Relaxed crystal structures

CaNi3ZnC (P6/mmm), relaxed in r2SCAN:
{"group": "P6/mmm", "cell": {"a": 5.144, "c": 6.586}, "sites": [["Ca", "1a", 0, 0, 0], ["Ca", "1b", 0, 0, 0.5], ["Ni", "6i", 0.5, 0, 0.3109], ["Zn", "2c", "1/3", "2/3", 0], ["C", "2d", "1/3", "2/3", 0.5]]}

CaNi4Zn8 (I4/mmm), relaxed in r2SCAN:
{"group": "I4/mmm", "cell": {"a": 8.47, "c": 5.009}, "sites": [["Ca", "2a", 0, 0, 0], ["Ni", "8f", 0.25, 0.25, 0.25], ["Zn", "8i", 0.3398, 0, 0], ["Zn", "8j", 0.2729, 0.5, 0]]}

CaNi4Zn9 (I4/mcm), relaxed in r2SCAN:
{"group": "I4/mcm", "cell": {"a": 8.288, "c": 11.59}, "sites": [["Ca", "4a", 0, 0, 0.25], ["Zn", "4d", 0, 0.5, 0], ["Zn", "16k", 0.0634, 0.2005, 0], ["Zn", "16l", 0.6281, 0.1281, 0.1862], ["Ni", "16l", 0.1754, 0.6754, 0.111]]}

CaNi3Zn8 (I41/amd), relaxed in r2SCAN:
{"group": "I4_1/amd", "origin": 1, "cell": {"a": 10.197, "c": 6.635}, "sites": [["Ca", "4a", 0, 0, 0], ["Ni", "4b", 0, 0, 0.5], ["Ni", "8d", 0, 0.25, 0.625], ["Zn", "32i", 0.1209, 0.1991, 0.3135]]}

CaNi3Zn8 (C2), relaxed in r2SCAN:
{"group": "C2", "cell": {"a": 14.557, "b": 6.656, "c": 10.09, "beta": 135.15}, "sites": [["Ca", "2a", 0, 0, 0], ["Ca", "2b", 0, 0.7441, 0.5], ["Zn", "2a", 0, 0.4781, 0], ["Zn", "2b", 0, 0.2446, 0.5], ["Ni", "4c", 0.2512, 0.6192, 0.2527], ["Ni", "4c", -0.0007, 0.3658, 0.7507], ["Ni", "4c", 0.207, 0.3091, 0.3386], ["Zn", "4c", 0.2077, 0.2999, 0.0977], ["Zn", "4c", 0.12, 0.6795, 0.9154], ["Zn", "4c", 0.1253, 0.6741, 0.3291], ["Zn", "4c", 0.6226, 0.5547, 0.4157], ["Zn", "4c", 0.6233, 0.5574, 0.8278], ["Zn", "4c", 0.71, 0.9389, 0.5887], ["Zn", "4c", 0.7021, 0.9268, 0.8275]]}

CaNi10Zn19 (P4/m), relaxed in r2SCAN:
{"group": "P4/m", "cell": {"a": 6.021, "c": 10.878}, "sites": [["Ca", "1a", 0, 0, 0], ["Zn", "4j", 0.2037, 0.4766, 0], ["Zn", "2h", 0.5, 0.5, 0.2012], ["Zn", "8l", 0.3073, 0.1042, 0.2085], ["Ni", "2g", 0, 0, 0.344], ["Ni", "8l", 0.2023, 0.4013, 0.355], ["Zn", "1d", 0.5, 0.5, 0.5], ["Zn", "4k", 0.296, 0.0968, 0.5]]}

CaNi10Zn19 (P-1), relaxed in r2SCAN:
{"group": "P-1", "cell": {"a": 6.009, "b": 5.937, "c": 11.221, "alpha": 84.72, "beta": 87.99, "gamma": 90.05}, "sites": [["Ca", "1a", 0, 0, 0], ["Ni", "2i", 0.0124, 0.0325, 0.3481], ["Ni", "2i", 0.1911, 0.5827, 0.6403], ["Ni", "2i", 0.2156, 0.62, 0.3537], ["Ni", "2i", 0.3961, 0.1722, 0.6428], ["Ni", "2i", 0.407, 0.2292, 0.3539], ["Zn", "1h", 0.5, 0.5, 0.5], ["Zn", "2i", 0.0866, 0.2636, 0.7738], ["Zn", "2i", 0.0977, 0.2968, 0.5023], ["Zn", "2i", 0.1248, 0.354, 0.1978], ["Zn", "2i", 0.192, 0.5066, 0.9597], ["Zn", "2i", 0.2836, 0.8446, 0.7887], ["Zn", "2i", 0.2972, 0.904, 0.4986], ["Zn", "2i", 0.3246, 0.9504, 0.2071], ["Zn", "2i", 0.49, 0.2117, 0.014], ["Zn", "2i", 0.4819, 0.4433, 0.7932]]}

CaNi35Zn44 (P-1), relaxed in r2SCAN:
{"group": "P-1", "cell": {"a": 6.008, "b": 5.994, "c": 27.147, "alpha": 87.8, "beta": 89.19, "gamma": 89.95}, "sites": [["Ca", "1a", 0, 0, 0], ["Zn", "2i", 0.8083, 0.4965, 0.0161], ["Zn", "2i", 0.491, 0.2117, 0.0053], ["Zn", "2i", 0.9215, 0.7596, 0.0927], ["Zn", "2i", 0.1315, 0.3738, 0.081], ["Zn", "2i", 0.7239, 0.1765, 0.0863], ["Zn", "2i", 0.3329, 0.9707, 0.0849], ["Zn", "2i", 0.5257, 0.5773, 0.0847], ["Ni", "2i", 0.0251, 0.0673, 0.1425], ["Ni", "2i", 0.8224, 0.4539, 0.1468], ["Ni", "2i", 0.2298, 0.656, 0.1447], ["Ni", "2i", 0.6172, 0.8642, 0.1464], ["Ni", "2i", 0.4201, 0.2645, 0.1446], ["Zn", "2i", 0.5201, 0.5505, 0.2051], ["Zn", "2i", 0.9215, 0.7525, 0.2039], ["Zn", "2i", 0.3154, 0.9522, 0.2045], ["Zn", "2i", 0.7183, 0.149, 0.2049], ["Zn", "2i", 0.1193, 0.3495, 0.2048], ["Ni", "2i", 0.0144, 0.0405, 0.2636], ["Ni", "2i", 0.4151, 0.2407, 0.2636], ["Ni", "2i", 0.816, 0.4409, 0.2635], ["Ni", "2i", 0.2149, 0.6405, 0.2633], ["Ni", "2i", 0.6155, 0.8404, 0.2633], ["Zn", "2i", 0.5115, 0.5305, 0.3227], ["Zn", "2i", 0.9116, 0.7307, 0.3227], ["Zn", "2i", 0.3111, 0.9304, 0.3225], ["Zn", "2i", 0.7115, 0.1303, 0.3227], ["Zn", "2i", 0.1112, 0.3304, 0.3228], ["Ni", "2i", 0.0078, 0.0202, 0.382], ["Ni", "2i", 0.4074, 0.2201, 0.3817], ["Ni", "2i", 0.8076, 0.4205, 0.3817], ["Ni", "2i", 0.2078, 0.6206, 0.3818], ["Ni", "2i", 0.6073, 0.8202, 0.3817], ["Zn", "2i", 0.5037, 0.5098, 0.4409], ["Zn", "2i", 0.9036, 0.71, 0.4409], ["Zn", "2i", 0.304, 0.9101, 0.4409], ["Zn", "2i", 0.7036, 0.1104, 0.4409], ["Zn", "2i", 0.1041, 0.3104, 0.4409], ["Ni", "1b", 0, 0, 0.5], ["Ni", "2i", 0.3999, 0.1999, 0.5001], ["Ni", "2i", 0.1998, 0.6, 0.5]]}

CaNi15Zn24 (P-1), relaxed in r2SCAN:
{"group": "P-1", "cell": {"a": 6.006, "b": 5.966, "c": 14.38, "alpha": 86.04, "beta": 88.49, "gamma": 90}, "sites": [["Ca", "1a", 0, 0, 0], ["Zn", "2i", 0.8077, 0.4933, 0.0307], ["Zn", "2i", 0.4896, 0.2113, 0.0102], ["Zn", "2i", 0.9159, 0.744, 0.1752], ["Zn", "2i", 0.1276, 0.3595, 0.1533], ["Zn", "2i", 0.7185, 0.1619, 0.1632], ["Zn", "2i", 0.3275, 0.9561, 0.1608], ["Zn", "2i", 0.5205, 0.5629, 0.1604], ["Ni", "2i", 0.0165, 0.0448, 0.2697], ["Ni", "2i", 0.8137, 0.4301, 0.2782], ["Ni", "2i", 0.2211, 0.6325, 0.2742], ["Ni", "2i", 0.6088, 0.8407, 0.2774], ["Ni", "2i", 0.4121, 0.2413, 0.2744], ["Zn", "2i", 0.508, 0.5183, 0.389], ["Zn", "2i", 0.9098, 0.7209, 0.3864], ["Zn", "2i", 0.3034, 0.9201, 0.3876], ["Zn", "2i", 0.7068, 0.117, 0.3888], ["Zn", "2i", 0.1074, 0.3173, 0.3883], ["Ni", "1b", 0, 0, 0.5], ["Ni", "2i", 0.3997, 0.2, 0.5006], ["Ni", "2i", 0.1986, 0.5994, 0.4998]]}

CaNi8Zn15 (Cm), relaxed in r2SCAN:
{"group": "Cm", "cell": {"a": 11.74, "b": 5.241, "c": 11.823, "beta": 116.16}, "sites": [["Ca", "2a", 0, 0, 0], ["Ni", "2a", 0.0567, 0, 0.611], ["Ni", "2a", 0.1848, 0, 0.32], ["Ni", "2a", 0.292, 0, 0.6487], ["Ni", "2a", 0.4239, 0, 0.3636], ["Ni", "2a", 0.5557, 0, 0.6103], ["Ni", "2a", 0.6907, 0, 0.3267], ["Ni", "2a", 0.7952, 0, 0.6534], ["Ni", "2a", 0.9248, 0, 0.3635], ["Zn", "2a", 0.2975, 0, 0.0154], ["Zn", "2a", 0.4233, 0, 0.8877], ["Zn", "2a", 0.6719, 0, 0.9662], ["Zn", "4b", 0.1252, 0.251, 0.4749], ["Zn", "4b", 0.2223, 0.2564, 0.7884], ["Zn", "4b", 0.2544, 0.2535, 0.1857], ["Zn", "4b", 0.3561, 0.2491, 0.5001], ["Zn", "4b", 0.4918, 0.2549, 0.7502], ["Zn", "4b", 0.4931, 0.2445, 0.2258]]}

CaNi8Zn14 (C2/m), relaxed in r2SCAN:
{"group": "C2/m", "cell": {"a": 11.824, "b": 5.168, "c": 11.838, "beta": 119}, "sites": [["Ca", "2a", 0, 0, 0], ["Ni", "4i", 0.0709, 0, 0.6249], ["Ni", "4i", 0.1852, 0, 0.3266], ["Ni", "4i", 0.3113, 0, 0.6677], ["Ni", "4i", 0.4288, 0, 0.3753], ["Zn", "4i", 0.2924, 0, 0.018], ["Zn", "8j", 0.0132, 0.2528, 0.7715], ["Zn", "8j", 0.135, 0.2503, 0.4868], ["Zn", "8j", 0.2484, 0.2465, 0.8059]]}

Ni9Zn11 (P4/m), relaxed in r2SCAN:
{"group": "P4/m", "cell": {"a": 5.919, "c": 6.72}, "sites": [["Zn", "1a", 0, 0, 0], ["Ni", "4j", 0.3945, 0.1972, 0], ["Zn", "2h", 0.5, 0.5, 0.2462], ["Zn", "8l", 0.1015, 0.3067, 0.2571], ["Ni", "1b", 0, 0, 0.5], ["Ni", "4k", 0.3969, 0.204, 0.5]]}

CaNi35Zn44 (P-1), relaxed in r2SCAN:
{"group": "P-1", "cell": {"a": 6.899, "b": 8.838, "c": 16.826, "alpha": 83.5, "beta": 85.81, "gamma": 70.5}, "sites": [["Ca", "1a", 0, 0, 0], ["Zn", "1e", 0.5, 0.5, 0], ["Zn", "2i", 0.2044, 0.3904, 0.001], ["Zn", "2i", 0.4024, 0.7899, 0.0019], ["Zn", "2i", 0.3188, 0.0994, 1.0005], ["Zn", "2i", 0.8928, 0.3188, 1.0005], ["Ni", "2i", 0.0673, 0.138, 0.1289], ["Ni", "2i", 0.2707, 0.5307, 0.1247], ["Ni", "2i", 0.4572, 0.9303, 0.125], ["Ni", "2i", 0.6722, 0.328, 0.1239], ["Ni", "2i", 0.8666, 0.7393, 0.1217], ["Zn", "2i", 0.5696, 0.6263, 0.1361], ["Zn", "2i", 0.7536, 0.0308, 0.1414], ["Zn", "2i", 0.9659, 0.4345, 0.1353], ["Zn", "2i", 0.1679, 0.8236, 0.1422], ["Zn", "2i", 0.3663, 0.2295, 0.1372], ["Ni", "2i", 0.1528, 0.3088, 0.2584], ["Ni", "2i", 0.3608, 0.7037, 0.26], ["Ni", "2i", 0.5477, 0.1087, 0.2613], ["Ni", "2i", 0.7562, 0.5078, 0.258], ["Ni", "2i", 0.952, 0.9089, 0.2598], ["Zn", "2i", 0.6546, 0.8076, 0.2501], ["Zn", "2i", 0.8514, 0.2086, 0.2525], ["Zn", "2i", 0.0547, 0.6085, 0.2501], ["Zn", "2i", 0.253, 0.0064, 0.2527], ["Zn", "2i", 0.4558, 0.4065, 0.2507], ["Ni", "2i", 0.2282, 0.456, 0.3754], ["Ni", "2i", 0.4295, 0.8547, 0.3759], ["Ni", "2i", 0.6255, 0.2548, 0.3769], ["Ni", "2i", 0.8295, 0.6557, 0.3748], ["Ni", "2i", 0.0258, 0.0556, 0.3766], ["Zn", "2i", 0.7262, 0.9532, 0.3793], ["Zn", "2i", 0.9262, 0.3538, 0.3791], ["Zn", "2i", 0.1285, 0.7537, 0.3782], ["Zn", "2i", 0.3226, 0.1543, 0.3801], ["Zn", "2i", 0.53, 0.5516, 0.3794], ["Ni", "1f", 0.5, 0, 0.5], ["Ni", "2i", 0.6999, 0.399, 0.5007], ["Ni", "2i", 0.9025, 0.7996, 0.4992], ["Zn", "1g", 0, 0.5, 0.5], ["Zn", "2i", 0.201, 0.9004, 0.4996], ["Zn", "2i", 0.3977, 0.3008, 0.5005]]}
